Relaxed structures: Si0.34375Ge0.65625/Si0.90625Ge0.09375 on Si(001)

Each layer is strained to the substrate's lattice, and an alloy is one quasirandom cell.

A superlattice of the two layers (Ge36Si60), relaxed in r2SCAN:
96
Lattice="7.682 0 0 0 7.682 0 0 0 33.3957" pbc="T T T"
Ge 3.845 0.001 0.693
Ge 3.868 3.842 0.721
Ge 7.656 3.85 0.713
Ge 7.679 7.676 0.676
Si 5.767 3.861 2.149
Ge 1.911 7.662 2.139
Ge 5.771 7.664 2.148
Ge 1.917 3.861 2.157
Si 5.768 5.737 3.532
Ge 1.889 1.911 3.59
Ge 5.795 1.95 3.566
Si 1.916 5.77 3.554
Ge 3.846 5.785 4.931
Ge 3.847 1.896 4.997
Si 7.678 1.923 5.02
Ge 7.679 5.759 4.955
Si 7.655 0.006 6.366
Si 0.024 3.835 6.371
Ge 3.816 3.859 6.393
Si 3.87 7.663 6.386
Si 1.89 3.87 7.777
Ge 5.793 3.868 7.779
Ge 1.917 7.654 7.755
Si 5.767 7.652 7.755
Ge 1.916 1.948 9.173
Ge 5.765 1.888 9.168
Si 1.911 5.739 9.169
Si 5.769 5.789 9.165
Ge 3.844 1.926 10.621
Ge 7.678 1.92 10.629
Ge 3.843 5.758 10.561
Ge 7.679 5.763 10.57
Ge 0.006 7.665 12.046
Ge 3.834 7.668 12.043
Ge 3.872 3.858 12.064
Ge 7.651 3.86 12.061
Ge 1.918 3.87 13.491
Si 5.764 3.871 13.496
Ge 1.917 7.652 13.504
Ge 5.764 7.654 13.492
Ge 1.893 1.924 14.926
Ge 5.789 1.948 14.899
Si 5.76 5.738 14.89
Si 1.922 5.757 14.915
Ge 3.848 1.925 16.345
Si 7.675 1.926 16.345
Ge 3.847 5.756 16.306
Ge 7.676 5.755 16.304
Si 7.672 0.015 17.699
Si 3.843 3.848 17.733
Si 7.679 3.825 17.713
Si 3.85 7.673 17.722
Si 1.918 3.84 19.07
Si 5.763 3.842 19.077
Si 1.916 7.681 19.051
Si 5.765 7.679 19.076
Si 1.92 1.913 20.418
Si 5.762 1.92 20.432
Si 1.917 5.768 20.414
Si 5.764 5.761 20.436
Si 0.005 1.914 21.78
Si 3.836 1.914 21.785
Si 0.01 5.766 21.782
Si 3.83 5.766 21.778
Si 0.006 0.001 23.146
Si 0.03 3.838 23.122
Si 3.811 3.844 23.128
Si 3.835 7.677 23.151
Si 1.917 0.003 24.516
Si 1.917 3.837 24.514
Ge 5.765 3.862 24.491
Si 5.765 7.662 24.494
Si 1.92 1.92 25.885
Ge 5.761 1.893 25.909
Si 1.897 5.762 25.863
Si 5.786 5.786 25.884
Si 0.03 1.916 27.276
Si 3.81 1.916 27.276
Si 0.006 5.767 27.254
Ge 3.836 5.767 27.254
Si 3.83 0.021 28.649
Si 0.005 3.845 28.617
Si 3.837 3.821 28.636
Si 0.012 7.679 28.629
Si 1.917 0.001 30.009
Si 5.765 0.006 29.98
Si 1.918 3.841 29.987
Si 5.765 3.836 29.976
Si 5.766 1.923 31.344
Si 5.759 5.76 31.328
Si 1.916 1.93 31.358
Si 1.924 5.753 31.351
Si 3.847 1.929 32.699
Si 7.677 1.93 32.703
Si 3.849 5.755 32.696
Si 7.675 5.753 32.683
